Relaxed crystal structures

LiMoO2 (R-3m), relaxed in r2SCANh:
{"group": "R-3m", "cell": {"a": 2.758, "c": 16.02}, "sites": [["Li", "3a", 0, 0, 0], ["Mo", "3b", 0, 0, 0.5], ["O", "6c", 0, 0, 0.2531]]}

Fe2MoO6 (C2/c), relaxed in r2SCAN+U:
{"group": "I2/a", "cell": {"a": 9.942, "b": 3.762, "c": 12.888, "beta": 100.16}, "sites": [["Mo", "4e", 0.25, 0.9954, 0], ["Fe", "8f", 0.0427, 0.2652, 0.1741], ["O", "8f", 0.9418, 0.2623, 0.2929], ["O", "8f", 0.2102, 0.2502, 0.1057], ["O", "8f", 0.8987, 0.2546, 0.0501]]}

Fe2MoO6 (C2), relaxed in r2SCAN+U:
{"group": "C2", "cell": {"a": 7.775, "b": 7.096, "c": 15.513, "beta": 94.38}, "sites": [["Fe", "4c", 0.0954, 0, 0.1147], ["Fe", "4c", 0.1606, 0.2362, 0.8106], ["Fe", "4c", 0.2268, 0.7619, 0.7792], ["Mo", "2a", 0, 0.6602, 0], ["Mo", "4c", 0.0386, 0.1773, 0.3903], ["O", "2a", 0, 0.9395, 0], ["O", "2b", 0, 0.278, 0.5], ["O", "4c", 0.0642, 0.2643, 0.1507], ["O", "4c", 0.0882, 0.9471, 0.4036], ["O", "4c", 0.1047, 0.9608, 0.8179], ["O", "4c", 0.1338, 0.72, 0.1095], ["O", "4c", 0.1458, 0.1964, 0.6816], ["O", "4c", 0.1618, 0.5299, 0.9585], ["O", "4c", 0.2078, 0.2911, 0.3393], ["O", "4c", 0.2093, 0.5008, 0.7922]]}

MoTcO5 (C2), relaxed in r2SCAN+U:
{"group": "C2", "cell": {"a": 12.481, "b": 7.201, "c": 6.859, "beta": 94.99}, "sites": [["Mo", "2a", 0, 0, 0], ["Mo", "4c", 0.1455, 0.4361, 0.0001], ["Tc", "2b", 0, 0.8367, 0.5], ["Tc", "4c", 0.2277, 0.5193, 0.5007], ["O", "2a", 0, 0.5107, 0], ["O", "4c", 0.026, 0.8563, 0.7981], ["O", "4c", 0.0969, 0.6238, 0.4959], ["O", "4c", 0.11, 0.1815, 0.0191], ["O", "4c", 0.1164, 0.9812, 0.4848], ["O", "4c", 0.2143, 0.273, 0.4646], ["O", "4c", 0.2156, 0.5482, 0.205], ["O", "4c", 0.2174, 0.469, 0.7919]]}
